Relaxed structures from a DFT study of an O vacancy in a stack of amorphous HfO2 between W(110) electrodes

They can include metastable forms and reference structures, such as a clean host or a free molecule. Learned potentials proposed many of the starting structures, and made any amorphous part.

A periodic cell (Hf52O103W80), relaxed in HSE06:
235
Lattice="10.3903 0 0 -0.9665 10.9352 0 0.1414 0.2053 28.308" pbc="T T T"
W 2.562 1.847 0.131
W -0.115 2.639 0.132
W 4.907 3.9 0.11
W 7.385 5.855 0.145
W 1.795 10.098 0.131
W 7.886 0.447 0.159
W 5.17 1.169 0.196
W 4.435 9.415 0.168
W 3.464 5.646 2.238
W 0.803 6.324 2.174
W 8.559 6.997 2.247
W 5.879 7.664 2.229
W 0.537 9.054 2.197
W 3.952 0.17 2.341
W 1.288 0.847 2.293
W 9.014 1.514 2.289
W 6.392 2.221 2.299
W 3.723 2.918 2.302
W 1.041 3.585 2.271
W 8.788 4.252 2.297
W 6.114 4.929 2.255
W 3.2 8.343 2.274
W 8.3 9.701 2.254
W 5.648 10.392 2.306
W 7.828 0.505 4.518
W 5.162 1.186 4.533
W 2.491 1.88 4.524
W -0.144 2.542 4.526
W 7.576 3.24 4.519
W 4.925 3.915 4.518
W 2.252 4.619 4.481
W -0.391 5.279 4.492
W 7.331 5.973 4.472
W 4.681 6.641 4.487
W 2 7.35 4.489
W -0.644 8.02 4.476
W 7.093 8.7 4.473
W 4.429 9.379 4.497
W 1.752 10.079 4.521
W -0.879 10.751 4.512
W 1.086 3.561 6.745
W 8.8 4.257 6.697
W 3.46 5.637 6.739
W 0.815 6.339 6.709
W 8.524 6.997 6.674
W 5.868 7.653 6.691
W 3.18 8.365 6.731
W 8.29 9.741 6.736
W 5.644 10.405 6.694
W 3.919 0.18 6.751
W 1.292 0.851 6.806
W 9.018 1.536 6.779
W 6.396 2.202 6.806
W 3.713 2.894 6.758
W 6.152 4.915 6.786
W 0.565 9.053 6.762
W 9.962 5.286 8.828
W 4.507 9.413 8.823
W 5.163 1.141 8.907
W 2.265 4.708 8.855
W 7.318 5.883 8.879
W 4.625 6.727 8.88
W 9.598 7.899 8.868
W 7.064 8.724 8.864
W -0.844 10.778 8.944
W -0.067 2.664 8.986
W 4.801 3.872 8.982
W 2.036 7.38 9.036
W 1.779 10.101 9.036
W 7.814 0.453 9.079
W 2.553 1.8 9.176
W 7.729 3.197 9.156
O 5.669 5.47 10.186
O 4.34 2.221 10.491
O 8.226 8.408 10.597
O 1.79 8.78 10.709
O 1.125 2.302 10.804
O 7.984 0.46 11.115
O 7.593 3.043 11.138
O -0.774 10.866 11.257
Hf -0.238 8.841 11.39
Hf 9.424 1.863 11.547
Hf 0.476 5.295 11.559
Hf 3.758 9.168 11.578
Hf 6.057 1.725 11.734
Hf 6.923 9.41 11.959
Hf 1.963 0.915 12.243
Hf 5.469 5.853 12.179
O 5.521 7.946 12.15
O 2.296 5.262 12.264
O 5.095 10.543 12.342
O 0.048 7.057 12.414
O 9.801 3.795 12.524
O 2.579 10.582 12.536
O 5.446 3.743 12.587
O 7.302 5.695 12.574
O 2.962 7.974 13.07
O 8.761 8.803 13.057
O 7.567 1.896 13.291
O 0.109 1.446 13.386
O 2.476 2.488 13.413
Hf 7.737 3.922 13.489
O 0.489 10.156 13.568
O 5.088 1.551 13.765
O 7.104 10.332 13.774
Hf 2.365 6.251 14.04
O 4.594 5.722 14.097
O 0.411 5.431 14.238
Hf 9.605 7.229 14.347
Hf 2.24 9.386 14.325
Hf 4.256 3.309 14.355
Hf 0.697 3.382 14.384
Hf 9.024 10.558 14.396
Hf 6.519 0.45 14.587
O 9.082 3.438 14.99
O 8.102 5.898 14.986
O 6.361 3.815 15.055
O 2.525 4.401 15.069
O 4.174 9.93 15.137
O 9.109 8.872 15.591
Hf 5.903 5.973 15.738
O 3.108 7.452 15.725
O 6.196 8.012 15.791
O 8.614 0.209 15.981
O 0.773 0.793 16.068
O 3.447 2.124 16.065
O 1.516 9.625 16.231
O 6.35 1.354 16.496
O 0.563 3.657 16.517
O 4.631 4.382 16.547
Hf 9.181 4.853 16.524
O -0.28 6.63 16.477
Hf 4.407 8.639 16.787
Hf 7.624 9.115 16.937
Hf 1.36 7.631 16.961
Hf 2.608 0.631 17.088
O 7.15 5.151 17.144
Hf 6.27 3.251 17.175
Hf 2.621 3.954 17.184
Hf 9.681 1.332 17.281
O 8.427 2.969 17.593
O 5.207 6.731 17.704
O 3.327 10.486 17.718
O 2.105 5.856 17.751
O 5.855 9.694 17.766
O 1.975 2.291 18.183
O 7.923 7.697 18.291
O 8.487 10.46 18.282
Hf 5.938 0.467 18.412
O 3.158 8.136 18.417
O 5.188 2.327 18.638
O 9.089 5.382 18.773
O 0.701 8.194 18.826
Hf 6.747 6.103 18.992
O 3.614 4.339 19.068
O 1.194 11.025 19.125
O 9.882 1.689 19.392
Hf 3.341 6.309 19.441
O 6.777 4.096 19.481
Hf 9.49 7.351 19.647
Hf 8.961 3.579 19.682
Hf 2.503 9.619 19.699
O 7.389 0.867 19.75
O 0.671 3.791 19.956
Hf 1.575 1.885 20.15
O 4.096 10.804 20.167
Hf 8.157 10.806 20.312
Hf 4.882 3.502 20.413
O 5.181 6.121 20.352
O 9.137 9.049 20.697
O 7.597 6.846 20.771
O 3.427 2.088 20.978
O 2.333 5.879 21.034
O 3.857 8.287 21.144
O -0.217 6.477 21.266
O 6.519 9.617 21.308
O 0.545 0.409 21.388
O 9.081 4.231 21.513
O 1.6 9.487 21.514
Hf 6.417 0.526 21.631
O 6.161 2.512 21.723
Hf 0.869 4.796 21.727
Hf 5.745 7.744 21.759
O 8.497 1.084 22.04
O 1.302 2.758 22.262
O 4.272 4.053 22.367
Hf -0.242 9.361 22.43
O 4.665 0.199 22.738
Hf 8.536 5.913 22.667
O 6.469 6.11 22.944
Hf 10.18 1.488 23.01
Hf 3.094 9.226 22.985
Hf 3.479 2.157 23.143
O 9.252 7.766 23.27
Hf 5.989 4.062 23.463
O 4.964 8.487 23.509
O 0.019 5.293 23.638
O 7.954 4.065 23.721
O 9.138 10.546 23.772
O 1.139 8.796 23.888
O 2.132 0.951 24.166
O 5.276 2.291 24.317
O 10.168 2.531 24.719
O 2.828 3.498 24.712
Hf 0.224 7.082 24.831
O 2.129 6.48 24.856
O 6.354 10.867 24.943
O 3.135 9.658 24.983
O 8.617 6.132 25.097
O 5.471 4.869 25.211
Hf 9.142 4.148 25.444
Hf 1.164 10.165 25.639
Hf 3.486 5.342 25.669
Hf 4.994 9.205 25.666
Hf 8.217 10.156 25.71
Hf 6.416 1.512 25.838
Hf 1.554 2.331 25.843
O 7.025 8.49 25.846
Hf 6.721 6.45 25.914
O -0.49 8.818 25.9
O 4.727 7.128 26.028
O 7.645 3.062 26.148
O 0.453 0.386 26.195
O 2.865 0.854 26.735
O 0.498 4.169 26.708
O 4.443 10.972 26.79
O 0.486 6.904 27.03
W 7.736 3.371 28.241
W -0.532 8.327 28.173
W 2.471 4.673 28.283
W -0.279 5.468 28.293
W 4.731 6.934 28.262
W 2.146 7.533 28.29
W 7.198 8.841 28.289
W -0.783 11.083 28.281

A periodic cell (Hf52O103W80), relaxed in HSE06:
235
Lattice="10.3903 0 0 -0.9665 10.9352 0 0.1414 0.2053 28.308" pbc="T T T"
W 7.872 0.457 0.14
W 2.549 1.855 0.124
W -0.134 2.647 0.121
W 4.893 3.909 0.102
W 7.369 5.866 0.135
W 1.783 10.104 0.126
W 5.155 1.178 0.191
W 4.423 9.422 0.166
W 6.097 4.933 2.245
W 3.45 5.651 2.227
W 0.788 6.329 2.164
W 8.543 6.997 2.235
W 5.864 7.668 2.22
W 0.525 9.056 2.187
W 8.284 9.704 2.237
W 3.938 0.176 2.332
W 1.272 0.853 2.278
W 8.997 1.517 2.277
W 6.377 2.225 2.29
W 3.706 2.922 2.294
W 1.028 3.591 2.256
W 8.773 4.256 2.285
W 3.186 8.349 2.266
W 5.629 10.397 2.298
W 7.809 0.509 4.504
W 5.145 1.189 4.526
W 2.482 1.884 4.506
W -0.16 2.546 4.51
W 7.556 3.245 4.504
W 4.91 3.917 4.509
W 2.236 4.619 4.468
W -0.406 5.28 4.477
W 7.315 5.973 4.457
W 4.663 6.645 4.477
W 1.99 7.349 4.474
W -0.658 8.018 4.458
W 7.073 8.702 4.455
W 4.412 9.383 4.489
W 1.739 10.082 4.508
W -0.893 10.751 4.486
W 8.512 6.994 6.648
W 8.985 1.553 6.738
W 3.697 2.887 6.75
W 1.069 3.558 6.727
W 8.78 4.254 6.69
W 3.447 5.635 6.726
W 0.804 6.334 6.689
W 5.849 7.656 6.676
W 3.16 8.37 6.731
W 0.562 9.037 6.732
W 8.271 9.739 6.696
W 5.623 10.416 6.692
W 3.909 0.174 6.759
W 1.28 0.848 6.772
W 6.381 2.201 6.802
W 6.136 4.914 6.774
W 2.264 4.691 8.826
W 9.938 5.289 8.806
W 9.597 7.9 8.827
W 7.058 8.731 8.815
W 4.508 9.419 8.841
W -0.859 10.795 8.786
W 5.144 1.142 8.93
W 7.303 5.893 8.858
W 4.6 6.727 8.869
W -0.1 2.636 8.989
W 4.796 3.859 8.966
W 2.017 7.37 9.024
W 7.822 0.473 9.073
W 7.721 3.189 9.149
W 1.707 10.087 9.064
W 2.533 1.774 9.187
O 5.67 5.472 10.168
O 8.269 8.505 10.518
O 4.293 2.154 10.571
O 1.045 2.35 10.831
O 1.777 8.743 10.756
O 7.991 0.445 11.133
O 7.633 3.055 11.199
Hf -0.233 8.779 11.42
Hf 0.553 5.226 11.468
Hf 3.699 9.127 11.546
Hf 9.401 1.871 11.595
Hf 6.08 1.729 11.727
Hf 6.832 9.36 11.845
O -0.663 10.749 12.012
Hf 5.509 5.797 12.145
O 5.428 7.892 12.115
Hf 2.016 1.13 12.182
O 2.414 5.307 12.219
O -0.102 6.911 12.265
O 4.983 10.526 12.298
O 5.498 3.723 12.62
O 9.872 3.818 12.579
O 7.333 5.694 12.599
O 2.313 10.6 12.771
O 8.541 8.602 12.959
O 2.931 7.988 13.147
O 7.65 1.885 13.32
O 2.586 2.639 13.383
Hf 7.796 3.915 13.483
O 0.293 1.519 13.591
O 7.11 10.324 13.635
O 5.167 1.518 13.819
O 0.42 9.019 13.848
Hf 2.589 6.149 13.983
O 4.664 5.74 14.115
Hf 9.054 10.398 14.138
Hf 9.532 7.251 14.211
O 0.595 5.613 14.27
Hf 4.346 3.249 14.44
Hf 0.778 3.445 14.442
Hf 2.345 9.429 14.411
Hf 6.639 0.443 14.615
O 9.168 3.561 15.022
O 8.131 5.969 15
O 6.453 3.815 15.073
O 2.636 4.413 15.12
O 4.257 9.939 15.197
O 8.968 8.838 15.491
Hf 6.032 5.971 15.711
O 2.87 7.571 15.675
O 6.189 8.027 15.725
O 8.639 0.147 15.834
O 3.495 2.098 16.053
O 0.815 0.878 16.238
O 1.474 9.633 16.298
O -0.161 6.779 16.382
O 6.495 1.366 16.548
O 0.672 3.808 16.552
O 4.721 4.359 16.562
Hf 9.296 4.951 16.562
Hf 4.447 8.591 16.802
Hf 7.621 9.098 16.896
Hf 2.629 0.681 17.165
Hf 9.589 1.27 17.224
Hf 6.371 3.276 17.23
O 7.239 5.184 17.151
Hf 1.38 7.697 17.168
Hf 2.72 4.028 17.251
O 8.513 3.029 17.589
O 5.246 6.74 17.586
O 5.841 9.661 17.756
O 3.335 10.494 17.756
O 2.135 5.902 17.856
O 2.184 2.379 18.279
O 7.967 7.684 18.26
O 8.422 10.448 18.252
Hf 5.964 0.456 18.416
O 3.216 8.153 18.464
O 5.2 2.314 18.611
O 9.214 5.409 18.742
Hf 6.742 6.138 18.973
O 0.776 8.195 19.008
O 3.732 4.453 19.136
O 1.195 11.039 19.163
O 9.931 1.686 19.339
O 6.778 4.129 19.433
Hf 3.306 6.366 19.599
O 7.414 0.887 19.746
Hf 9.056 3.602 19.656
Hf 9.473 7.354 19.722
Hf 2.542 9.656 19.761
O 0.712 3.802 19.983
Hf 1.587 1.888 20.175
O 4.137 10.834 20.195
O 5.212 6.361 20.293
Hf 8.177 10.839 20.312
Hf 4.894 3.385 20.41
O 9.129 9.075 20.71
O 7.641 6.83 20.751
O 3.445 2.04 20.998
O 2.356 5.871 21.193
O 3.803 8.318 21.163
O -0.193 6.47 21.297
O 6.53 9.628 21.297
O 0.541 0.425 21.392
O 9.091 4.234 21.5
O 1.597 9.565 21.556
Hf 6.448 0.529 21.675
O 6.217 2.513 21.716
Hf 0.867 4.781 21.802
Hf 5.747 7.79 21.769
O 8.517 1.08 22.042
O 1.319 2.753 22.271
O 4.296 4.039 22.322
Hf -0.249 9.377 22.457
Hf 8.528 5.908 22.68
O 4.692 0.215 22.765
O 6.461 6.129 22.904
Hf 10.195 1.482 23.037
Hf 3.074 9.253 23.021
Hf 3.476 2.155 23.179
O 9.244 7.767 23.262
Hf 5.982 4.077 23.458
O 4.945 8.507 23.505
O 7.945 4.081 23.708
O 0.005 5.281 23.665
O 9.119 10.544 23.778
O 1.121 8.799 23.907
O 2.104 0.953 24.15
O 5.273 2.311 24.311
O 10.149 2.55 24.719
O 2.821 3.503 24.702
Hf 0.207 7.093 24.846
O 2.108 6.483 24.855
O 6.338 10.881 24.922
O 3.118 9.671 25.001
O 8.593 6.142 25.08
O 5.454 4.898 25.185
Hf 9.127 4.164 25.459
Hf 3.474 5.362 25.676
Hf 4.985 9.22 25.681
Hf 1.14 10.16 25.674
Hf 8.189 10.175 25.735
Hf 6.417 1.519 25.846
O 7.004 8.498 25.813
Hf 1.537 2.34 25.85
Hf 6.703 6.469 25.911
O -0.519 8.826 25.905
O 4.706 7.143 26.021
O 7.606 3.103 26.134
O 0.441 0.403 26.184
O 2.853 0.87 26.725
O 0.495 4.179 26.702
O 4.426 10.986 26.787
O 0.465 6.912 27.02
W 7.72 3.377 28.233
W -0.553 8.338 28.162
W 2.447 4.68 28.271
W -0.294 5.473 28.286
W 4.716 6.932 28.258
W 2.128 7.534 28.281
W 7.18 8.853 28.289
W -0.792 11.088 28.279

A periodic cell (Hf52O103W80), relaxed in HSE06:
235
Lattice="10.3903 0 0 -0.9665 10.9352 0 0.1414 0.2053 28.308" pbc="T T T"
W 2.563 1.845 0.132
W -0.113 2.638 0.133
W 4.907 3.9 0.11
W 7.386 5.855 0.146
W 1.797 10.096 0.132
W 7.887 0.446 0.161
W 5.171 1.168 0.197
W 4.436 9.413 0.169
W 3.465 5.645 2.239
W 0.804 6.323 2.175
W 8.56 6.996 2.248
W 5.88 7.663 2.23
W 0.538 9.053 2.198
W 3.953 0.169 2.342
W 1.289 0.846 2.294
W 9.015 1.512 2.29
W 6.393 2.22 2.3
W 3.724 2.917 2.303
W 1.043 3.584 2.272
W 8.789 4.251 2.298
W 6.115 4.928 2.256
W 3.201 8.342 2.275
W 8.301 9.7 2.255
W 5.649 10.391 2.307
W 7.829 0.504 4.519
W 5.162 1.185 4.534
W 2.492 1.879 4.525
W -0.143 2.541 4.526
W 7.577 3.239 4.52
W 4.925 3.914 4.518
W 2.253 4.618 4.481
W -0.39 5.278 4.493
W 7.332 5.972 4.473
W 4.682 6.64 4.488
W 2.001 7.349 4.49
W -0.643 8.019 4.477
W 7.093 8.7 4.474
W 4.429 9.378 4.498
W 1.753 10.078 4.521
W -0.878 10.75 4.513
W 1.086 3.56 6.745
W 8.801 4.256 6.698
W 3.46 5.636 6.74
W 0.815 6.339 6.709
W 8.524 6.997 6.675
W 5.869 7.652 6.692
W 3.181 8.364 6.732
W 8.29 9.74 6.738
W 5.644 10.405 6.695
W 3.92 0.18 6.752
W 1.292 0.851 6.807
W 9.018 1.536 6.779
W 6.397 2.202 6.807
W 3.714 2.893 6.759
W 6.153 4.915 6.787
W 0.566 9.052 6.763
W 9.962 5.286 8.828
W 4.507 9.413 8.822
W 5.164 1.14 8.908
W 2.265 4.707 8.856
W 7.319 5.883 8.879
W 4.626 6.727 8.88
W 9.599 7.898 8.87
W 7.064 8.724 8.866
W -0.843 10.778 8.945
W -0.067 2.663 8.986
W 4.801 3.872 8.983
W 2.036 7.38 9.037
W 1.779 10.101 9.037
W 7.814 0.453 9.081
W 2.554 1.8 9.177
W 7.73 3.196 9.157
O 5.671 5.47 10.186
O 4.342 2.221 10.492
O 8.225 8.411 10.6
O 1.791 8.778 10.709
O 1.127 2.302 10.805
O 7.984 0.461 11.117
O 7.592 3.042 11.139
O -0.774 10.869 11.258
Hf -0.237 8.845 11.39
Hf 9.425 1.865 11.548
Hf 0.474 5.301 11.559
Hf 3.76 9.169 11.578
Hf 6.057 1.723 11.737
Hf 6.924 9.413 11.965
Hf 1.963 0.918 12.246
Hf 5.469 5.855 12.177
O 5.522 7.947 12.152
O 2.295 5.265 12.264
O 5.095 10.544 12.343
O 0.045 7.061 12.414
O 9.801 3.798 12.521
O 2.578 10.582 12.534
O 5.448 3.744 12.59
O 7.302 5.696 12.568
O 2.964 7.976 13.071
O 8.762 8.809 13.059
O 7.565 1.897 13.295
O 0.108 1.45 13.388
O 2.476 2.49 13.414
Hf 7.732 3.926 13.489
O 0.49 10.162 13.574
O 5.086 1.552 13.769
O 7.101 10.332 13.783
Hf 2.366 6.254 14.04
O 4.594 5.722 14.097
O 0.411 5.435 14.233
Hf 9.602 7.232 14.348
Hf 2.241 9.388 14.325
Hf 4.257 3.313 14.358
Hf 0.696 3.387 14.38
Hf 9.024 10.562 14.403
Hf 6.519 0.457 14.595
O 9.079 3.445 14.985
O 8.097 5.902 14.983
O 6.359 3.82 15.057
O 2.526 4.403 15.068
O 4.174 9.934 15.141
O 9.104 8.874 15.595
Hf 5.893 5.973 15.743
O 3.113 7.449 15.727
O 6.189 8.008 15.805
O 8.615 0.216 15.988
O 0.772 0.786 16.066
O 3.444 2.128 16.072
O 1.519 9.624 16.232
O 6.346 1.36 16.502
O 0.559 3.66 16.51
Hf 9.176 4.855 16.521
O -0.281 6.63 16.473
O 4.629 4.386 16.552
Hf 4.402 8.646 16.791
Hf 7.621 9.12 16.943
Hf 1.359 7.629 16.961
Hf 2.605 0.63 17.089
O 7.148 5.156 17.144
Hf 6.269 3.254 17.185
Hf 2.613 3.95 17.184
Hf 9.689 1.334 17.29
O 8.432 2.971 17.591
O 2.104 5.856 17.75
O 5.2 6.731 17.732
O 3.325 10.489 17.719
O 5.852 9.702 17.767
O 1.946 2.285 18.175
O 7.918 7.7 18.293
O 8.488 10.462 18.288
Hf 5.932 0.474 18.419
O 3.148 8.136 18.413
O 5.186 2.333 18.646
O 9.084 5.386 18.775
O 0.692 8.199 18.82
Hf 6.749 6.097 18.996
O 3.595 4.326 19.064
O 1.198 11.029 19.129
O 9.878 1.69 19.401
Hf 3.35 6.306 19.433
O 6.783 4.086 19.468
Hf 9.487 7.355 19.645
Hf 8.96 3.581 19.683
Hf 2.501 9.617 19.696
O 7.387 0.867 19.754
O 0.669 3.794 19.953
Hf 1.577 1.889 20.152
O 4.093 10.8 20.171
Hf 8.155 10.806 20.319
Hf 4.882 3.538 20.419
O 5.178 6.05 20.368
O 9.134 9.05 20.702
O 7.585 6.851 20.771
O 3.425 2.105 20.982
O 2.332 5.879 21.024
O 3.87 8.266 21.129
O -0.222 6.481 21.267
O 6.515 9.619 21.317
O 0.549 0.409 21.391
O 9.077 4.236 21.512
O 1.606 9.475 21.513
Hf 6.416 0.534 21.632
O 6.157 2.523 21.723
Hf 0.869 4.801 21.722
Hf 5.746 7.74 21.762
O 8.497 1.087 22.044
O 1.294 2.763 22.262
O 4.27 4.057 22.384
Hf -0.239 9.359 22.431
O 4.666 0.196 22.737
Hf 8.539 5.913 22.675
Hf 10.182 1.49 23.012
O 6.474 6.108 22.954
Hf 3.099 9.223 22.985
Hf 3.482 2.16 23.142
O 9.254 7.768 23.274
Hf 5.993 4.059 23.469
O 4.964 8.481 23.507
O 0.024 5.296 23.637
O 7.96 4.062 23.725
O 9.141 10.545 23.773
O 1.144 8.796 23.888
O 2.132 0.953 24.166
O 5.28 2.287 24.317
O 10.17 2.53 24.723
O 2.83 3.497 24.715
Hf 0.229 7.081 24.832
O 2.134 6.48 24.859
O 6.356 10.865 24.946
O 3.14 9.658 24.978
O 8.622 6.13 25.098
O 5.475 4.863 25.219
Hf 9.144 4.145 25.449
Hf 1.166 10.165 25.637
Hf 3.489 5.34 25.67
Hf 4.997 9.203 25.67
Hf 8.221 10.152 25.709
Hf 6.418 1.51 25.84
Hf 1.556 2.329 25.844
O 7.027 8.488 25.843
Hf 6.724 6.448 25.914
O -0.486 8.818 25.9
O 4.73 7.127 26.029
O 0.455 0.384 26.196
O 7.646 3.06 26.15
O 2.867 0.852 26.736
O 0.504 4.169 26.712
O 4.443 10.971 26.791
O 0.487 6.903 27.031
W 7.738 3.37 28.243
W -0.53 8.326 28.174
W 2.471 4.671 28.283
W -0.277 5.468 28.295
W 4.732 6.932 28.262
W 2.148 7.532 28.29
W 7.2 8.84 28.291
W -0.781 11.082 28.282

A periodic cell (Hf52O103W80), relaxed in HSE06:
235
Lattice="10.3903 0 0 -0.9665 10.9352 0 0.1414 0.2053 28.308" pbc="T T T"
W 7.869 0.475 0.134
W 2.547 1.871 0.113
W -0.135 2.665 0.112
W 4.888 3.924 0.094
W 7.365 5.884 0.128
W 1.782 10.119 0.119
W 5.156 1.194 0.182
W 4.424 9.439 0.159
W 1.028 3.611 2.248
W 6.098 4.951 2.233
W 3.448 5.673 2.217
W 0.792 6.35 2.154
W 8.545 7.02 2.226
W 5.865 7.689 2.214
W 0.523 9.079 2.179
W 8.282 9.725 2.23
W 3.938 0.199 2.324
W 1.27 0.872 2.27
W 8.997 1.539 2.27
W 6.377 2.246 2.282
W 3.704 2.94 2.283
W 8.776 4.28 2.276
W 3.189 8.373 2.257
W 5.631 10.42 2.291
W 7.317 5.996 4.446
W -0.656 8.039 4.447
W 7.807 0.533 4.501
W 5.147 1.21 4.518
W 2.483 1.91 4.498
W -0.159 2.569 4.507
W 7.556 3.266 4.501
W 4.912 3.943 4.49
W 2.238 4.642 4.459
W -0.406 5.304 4.468
W 4.666 6.669 4.46
W 1.988 7.375 4.459
W 7.072 8.728 4.452
W 4.412 9.408 4.478
W 1.742 10.107 4.499
W -0.894 10.775 4.482
W 8.513 7.021 6.646
W 3.917 0.201 6.747
W 8.98 1.587 6.746
W 3.703 2.904 6.728
W 1.072 3.581 6.728
W 8.787 4.28 6.686
W 6.137 4.939 6.748
W 3.444 5.665 6.707
W 0.812 6.357 6.683
W 5.852 7.685 6.661
W 3.169 8.394 6.71
W 0.564 9.058 6.722
W 8.272 9.767 6.691
W 5.621 10.457 6.701
W 1.277 0.87 6.763
W 6.39 2.222 6.789
W 2.311 4.705 8.82
W 9.939 5.306 8.799
W 7.329 5.933 8.844
W 9.606 7.925 8.822
W 7.06 8.75 8.813
W 4.497 9.445 8.825
W -0.863 10.811 8.777
W 4.901 3.95 8.87
W 4.61 6.801 8.862
W 5.113 1.206 8.979
W -0.089 2.663 8.983
W 2.025 7.382 9.007
W 1.7 10.078 9.001
W 7.817 0.501 9.081
W 2.551 1.865 9.114
W 7.709 3.199 9.214
O 5.675 5.508 10.123
O 8.307 8.602 10.503
O 1.794 8.745 10.728
O 1.071 2.325 10.813
O 4.013 1.644 10.908
O 8.065 0.416 11.135
O 7.663 3.024 11.233
Hf -0.202 8.822 11.435
Hf 0.571 5.239 11.464
Hf 9.492 1.823 11.638
Hf 3.716 9.085 11.553
Hf 6.047 1.7 11.756
Hf 6.85 9.356 11.879
Hf 2.336 1.134 11.994
Hf 5.43 5.759 12.12
O 5.438 7.865 12.102
O -0.499 10.806 12.052
O 2.427 5.266 12.224
O -0.091 6.927 12.248
O 5.018 10.492 12.302
O 5.402 3.671 12.555
O 9.889 3.817 12.551
O 7.252 5.651 12.585
O 2.379 10.478 12.747
O 8.571 8.628 12.944
O 2.94 7.926 13.133
O 7.563 1.864 13.333
O 2.522 2.545 13.402
Hf 7.771 3.883 13.434
O 0.024 1.55 13.708
O 7.15 10.337 13.659
O 5.117 1.474 13.837
O 0.436 9.005 13.867
Hf 2.563 6.107 13.999
O 4.642 5.708 14.106
Hf 9.534 7.269 14.213
Hf 9.106 10.446 14.165
O 0.572 5.615 14.261
Hf 4.319 3.214 14.441
Hf 0.711 3.392 14.403
Hf 2.365 9.365 14.412
Hf 6.634 0.42 14.623
O 9.103 3.625 14.983
O 6.419 3.813 15.024
O 8.099 6.029 14.998
O 2.598 4.357 15.101
O 4.255 9.904 15.201
O 8.973 8.849 15.501
Hf 6.028 5.962 15.677
O 2.872 7.528 15.669
O 6.178 8.022 15.725
O 8.595 0.152 15.888
O 3.463 2.071 16.067
O 0.809 0.756 16.198
O 1.497 9.583 16.306
O -0.173 6.764 16.381
O 6.432 1.351 16.529
O 0.616 3.731 16.522
O 4.694 4.318 16.541
Hf 9.269 4.949 16.541
Hf 4.444 8.569 16.81
Hf 7.614 9.097 16.888
O 7.219 5.157 17.127
Hf 2.617 0.626 17.159
Hf 9.62 1.254 17.229
Hf 6.348 3.254 17.208
Hf 2.687 3.967 17.221
Hf 1.375 7.663 17.167
O 8.492 2.993 17.571
O 5.233 6.707 17.57
O 2.117 5.853 17.826
O 5.832 9.634 17.776
O 3.331 10.461 17.764
O 2.109 2.329 18.249
O 7.952 7.668 18.25
O 8.432 10.429 18.261
Hf 5.957 0.439 18.412
O 3.206 8.112 18.465
O 5.193 2.296 18.61
O 9.188 5.392 18.732
Hf 6.73 6.122 18.953
O 0.767 8.165 19.004
O 3.697 4.397 19.116
O 1.195 11.011 19.166
O 9.914 1.671 19.344
O 6.765 4.115 19.424
Hf 9.034 3.585 19.641
Hf 3.289 6.311 19.566
O 7.402 0.871 19.745
Hf 9.455 7.342 19.71
Hf 2.545 9.624 19.762
O 0.697 3.784 19.972
Hf 1.575 1.867 20.169
O 4.127 10.821 20.192
O 5.191 6.335 20.276
Hf 8.162 10.82 20.306
Hf 4.89 3.373 20.4
O 7.621 6.818 20.741
O 9.121 9.059 20.709
O 3.433 2.031 20.991
O 2.341 5.854 21.171
O 3.798 8.316 21.17
O -0.213 6.451 21.284
O 6.521 9.613 21.292
O 0.529 0.412 21.389
O 9.075 4.217 21.488
O 1.589 9.55 21.555
Hf 6.436 0.515 21.671
O 6.203 2.499 21.714
Hf 0.852 4.765 21.786
Hf 5.733 7.776 21.758
O 8.502 1.068 22.041
O 1.306 2.742 22.265
O 4.288 4.032 22.314
Hf -0.255 9.372 22.451
Hf 8.519 5.9 22.666
O 4.68 0.209 22.765
O 6.451 6.121 22.897
Hf 10.178 1.478 23.028
Hf 3.068 9.244 23.021
Hf 3.47 2.148 23.169
O 9.243 7.758 23.253
Hf 5.972 4.074 23.452
O 4.944 8.504 23.503
O 7.936 4.077 23.701
O -0.006 5.273 23.656
O 9.113 10.542 23.775
O 1.113 8.8 23.907
O 2.104 0.95 24.151
O 5.264 2.31 24.308
O 10.142 2.545 24.712
O 2.814 3.503 24.694
O 2.102 6.483 24.838
Hf 0.199 7.092 24.836
O 6.334 10.884 24.914
O 3.111 9.664 25.002
O 8.587 6.142 25.075
O 5.447 4.901 25.178
Hf 9.125 4.164 25.447
Hf 3.467 5.365 25.664
Hf 4.981 9.224 25.673
Hf 1.135 10.162 25.667
Hf 8.185 10.179 25.727
Hf 6.415 1.523 25.836
Hf 1.531 2.341 25.84
O 7.002 8.503 25.812
Hf 6.698 6.471 25.904
O -0.527 8.828 25.899
O 4.702 7.148 26.017
O 7.599 3.113 26.128
O 0.436 0.406 26.178
O 2.847 0.875 26.722
O 0.495 4.198 26.692
O 4.418 10.997 26.775
O 0.47 6.929 27.015
W 7.718 3.396 28.22
W 4.713 6.947 28.247
W -0.556 8.353 28.157
W 2.441 4.692 28.26
W -0.299 5.488 28.277
W 2.12 7.55 28.273
W 7.178 8.868 28.282
W -0.795 11.105 28.271
